Relaxed structures: P4/nmm SrHCl(001) on P42/mnm GeO2(100)

3 cells of SrHCl(001) on 4 of GeO2(100), with [110] along [001]; the film is strained by +1.6% and −0.4% in the plane and −0.5% along its normal. The learned potential PET-MAD placed the film on the substrate, for up to three pairs of terminations. DFT then relaxed up to 6 Å on each side of the interface, with the rest of the substrate held and the rest of the film rigid, and the same atoms of each slab alone.

The interface (18 Cl, 32 Ge, 18 H, 64 O and 18 Sr atoms), relaxed in r2SCAN+rVV10:
150
Lattice="-5.7505 0 0 -2.8753 -8.7991 0 0 0 51.84" pbc="T T F"
O -5.751 -7.196 6.654
O -2.876 -7.196 6.654
O -5.751 -2.797 6.654
O -2.876 -2.797 6.654
Ge -7.189 -6.675 7.627
Ge -4.314 -6.675 7.627
Ge -4.314 -2.275 7.627
Ge -1.438 -2.275 7.627
O -5.75 -5.596 8.397
O -2.875 -5.596 8.397
O -5.75 -1.196 8.397
O -2.875 -1.196 8.397
O -7.188 -7.876 9.011
O -4.313 -7.876 9.011
O -4.313 -3.476 9.011
O -1.438 -3.476 9.011
Ge -5.75 -8.797 9.825
Ge -2.875 -8.797 9.825
Ge -5.75 -4.397 9.825
Ge -2.875 -4.397 9.825
O -7.188 -5.254 10.669
O -4.312 -5.254 10.669
O -4.312 -0.855 10.669
O -1.437 -0.855 10.669
O -5.751 -7.454 11.177
O -2.875 -7.454 11.177
O -5.751 -3.055 11.177
O -2.875 -3.055 11.177
Ge -7.188 -6.599 12.028
Ge -4.313 -6.599 12.028
Ge -4.313 -2.2 12.028
Ge -1.438 -2.2 12.028
O -5.75 -5.744 12.884
O -2.875 -5.744 12.884
O -5.75 -1.344 12.884
O -2.875 -1.344 12.884
O -7.188 -7.943 13.372
O -4.313 -7.943 13.372
O -4.313 -3.544 13.372
O -1.438 -3.544 13.372
Ge -5.75 -4.4 14.228
Ge -2.875 -4.4 14.228
Ge -2.875 0 14.228
Ge 0 0 14.228
O -7.188 -5.255 15.083
O -4.313 -5.255 15.083
O -4.313 -0.856 15.083
O -1.438 -0.856 15.083
O -5.75 -7.455 15.572
O -2.875 -7.455 15.572
O -5.75 -3.055 15.572
O -2.875 -3.055 15.572
Ge -7.188 -6.599 16.427
Ge -4.313 -6.599 16.427
Ge -4.313 -2.2 16.427
Ge -1.438 -2.2 16.427
O -5.75 -5.744 17.283
O -2.875 -5.744 17.283
O -5.75 -1.344 17.283
O -2.875 -1.344 17.283
O -7.188 -7.943 17.772
O -4.313 -7.943 17.772
O -4.313 -3.544 17.772
O -1.438 -3.544 17.772
Ge -5.75 -4.4 18.627
Ge -2.875 -4.4 18.627
Ge -2.875 0 18.627
Ge 0 0 18.627
O -7.187 -5.258 19.474
O -4.314 -5.259 19.473
O -4.312 -0.859 19.473
O -1.438 -0.859 19.473
O -5.75 -7.46 19.985
O -2.876 -7.459 19.979
O -5.751 -3.057 19.98
O -2.875 -3.06 19.985
Ge -7.187 -6.599 20.823
Ge -4.314 -6.599 20.824
Ge -4.316 -2.197 20.826
Ge -1.435 -2.197 20.826
O -5.751 -5.675 21.637
O -2.875 -5.678 21.624
O -5.751 -1.274 21.639
O -2.876 -1.282 21.634
O -7.183 -7.796 22.253
O -4.316 -7.795 22.254
O -4.314 -3.398 22.252
O -1.437 -3.398 22.252
Ge -5.751 -4.486 23.031
Ge -2.876 -4.477 22.996
Ge -5.75 -0.059 23.023
Ge -2.875 -0.095 23.019
O -7.204 -5.029 23.971
O -4.298 -5.027 23.972
O -4.317 -0.619 23.98
O -1.433 -0.62 23.98
Cl -2.884 -7.422 26.354
Cl -5.76 -4.46 26.64
Cl -2.884 -1.671 26.557
Sr -5.76 -7.449 27.543
Sr -5.76 -1.578 27.547
Sr -2.885 -4.521 27.564
H -7.208 -6.012 28.935
H -4.314 -6.012 28.936
H -4.33 -0.097 28.921
H -1.441 -0.097 28.921
H -4.322 -3.042 28.972
H -1.448 -3.042 28.972
Sr -2.885 -7.453 30.344
Sr -5.761 -4.517 30.31
Sr -2.885 -1.583 30.317
Cl -5.761 -7.451 31.355
Cl -2.885 -4.518 31.355
Cl -5.761 -1.585 31.355
Cl -2.885 -7.451 33.402
Cl -5.761 -4.518 33.402
Cl -2.885 -1.585 33.402
Sr -5.761 -7.451 34.431
Sr -2.885 -4.518 34.431
Sr -5.761 -1.585 34.431
H -7.198 -5.985 35.832
H -4.323 -5.985 35.832
H -4.323 -3.052 35.832
H -1.448 -3.052 35.832
H -4.323 -0.118 35.832
H -1.448 -0.118 35.832
Sr -2.885 -7.451 37.234
Sr -5.761 -4.518 37.234
Sr -2.885 -1.585 37.234
Cl -5.761 -7.451 38.263
Cl -2.885 -4.518 38.263
Cl -5.761 -1.585 38.263
Cl -2.885 -7.451 40.309
Cl -5.761 -4.518 40.309
Cl -2.885 -1.585 40.309
Sr -5.768 -7.451 41.353
Sr -2.893 -4.518 41.353
Sr -5.768 -1.584 41.353
H -7.204 -5.985 42.739
H -4.327 -5.981 42.739
H -4.329 -3.052 42.739
H -1.452 -3.048 42.739
H -4.327 -0.115 42.739
H -1.454 -0.119 42.739
Sr -2.885 -7.447 44.131
Sr -5.76 -4.514 44.131
Sr -2.885 -1.581 44.131
Cl -5.759 -7.443 45.239
Cl -2.884 -4.51 45.239
Cl -5.759 -1.577 45.239

The strained slab of P4/nmm SrHCl(001) alone (18 Cl, 18 H and 18 Sr atoms), relaxed in r2SCAN+rVV10:
54
Lattice="-5.7505 0 0 -2.8753 -8.7991 0 0 0 32" pbc="T T F"
Cl -2.887 -7.452 6.591
Cl -5.762 -4.519 6.591
Cl -2.887 -1.586 6.591
Sr -5.763 -7.453 7.698
Sr -2.888 -4.52 7.698
Sr -5.763 -1.587 7.698
H -7.203 -5.988 9.092
H -4.328 -5.989 9.092
H -4.328 -3.055 9.092
H -1.453 -3.056 9.092
H -4.328 -0.123 9.092
H -1.453 -0.122 9.092
Sr -2.888 -7.455 10.48
Sr -5.763 -4.522 10.48
Sr -2.888 -1.589 10.48
Cl -5.763 -7.456 11.525
Cl -2.888 -4.523 11.525
Cl -5.763 -1.59 11.525
Cl -2.888 -7.456 13.571
Cl -5.763 -4.523 13.571
Cl -2.888 -1.59 13.571
Sr -5.763 -7.456 14.6
Sr -2.888 -4.523 14.6
Sr -5.763 -1.59 14.6
H -7.201 -5.99 16.002
H -4.325 -5.99 16.002
H -4.325 -3.057 16.002
H -1.45 -3.057 16.002
H -4.326 -0.124 16.002
H -1.45 -0.124 16.002
Sr -2.888 -7.456 17.403
Sr -5.763 -4.523 17.403
Sr -2.888 -1.59 17.403
Cl -5.763 -7.456 18.432
Cl -2.888 -4.523 18.432
Cl -5.763 -1.59 18.432
Cl -2.888 -7.456 20.478
Cl -5.763 -4.523 20.478
Cl -2.888 -1.59 20.478
Sr -5.77 -7.456 21.523
Sr -2.895 -4.523 21.523
Sr -5.77 -1.59 21.523
H -7.207 -5.99 22.909
H -4.329 -5.986 22.909
H -4.331 -3.057 22.909
H -1.454 -3.053 22.909
H -4.329 -0.12 22.909
H -1.456 -0.124 22.909
Sr -2.887 -7.452 24.301
Sr -5.763 -4.519 24.301
Sr -2.887 -1.586 24.301
Cl -5.762 -7.449 25.409
Cl -2.886 -4.515 25.409
Cl -5.762 -1.582 25.409
